Relaxed point defects in TiPt2 (Immm)

Each is one defect in a periodic cell, named by the atoms that it adds and removes. Nearby atoms may have rearranged, and its site needn't be the most stable one. Unless it was free, the lattice is the bulk crystal's, which may come from another functional.

One Pt vacancy (Pt31Ti16), relaxed in r2SCAN:
47
Lattice="-5.6915 7.4517 0 -5.6915 -7.4517 0 5.6915 0 8.6302" pbc="T T T"
Ti -5.691 -3.75 0.002
Ti -2.846 -3.726 0.018
Ti -5.691 3.75 0.002
Ti -2.846 3.726 0.018
Pt -4.293 -5.694 1.404
Pt -7.114 -1.863 1.36
Pt -4.269 -1.863 1.36
Pt -1.399 -1.758 1.404
Pt -1.399 1.758 1.404
Pt -7.114 1.863 1.36
Pt -4.269 1.863 1.36
Pt -4.293 5.694 1.404
Pt -5.691 -3.77 2.886
Pt -2.846 -3.726 2.872
Pt -8.485 0 2.926
Pt -5.691 0 2.922
Pt -2.898 0 2.926
Pt -2.846 3.726 2.872
Pt -5.691 3.77 2.886
Ti -4.256 -5.608 4.252
Ti -7.109 -1.878 4.286
Ti -4.274 -1.878 4.286
Ti -1.435 -1.844 4.252
Ti -1.435 1.844 4.252
Ti -7.109 1.878 4.286
Ti -4.274 1.878 4.286
Ti -4.256 5.608 4.252
Pt 0 0 5.502
Pt -2.846 -3.726 5.638
Pt -2.846 3.726 5.638
Pt 0 -3.722 5.653
Pt -5.691 0 5.695
Pt -2.807 0 5.662
Pt 2.807 0 5.662
Pt 0 3.722 5.653
Pt -1.434 -5.568 7.237
Pt -4.258 -1.884 7.237
Pt -1.41 -1.859 7.223
Pt 1.41 -1.859 7.223
Pt -4.258 1.884 7.237
Pt -1.41 1.859 7.223
Pt 1.41 1.859 7.223
Pt -1.434 5.568 7.237
Ti -5.691 0 8.53
Ti -2.838 0 8.606
Ti 0 0 8.618
Ti 2.838 0 8.606
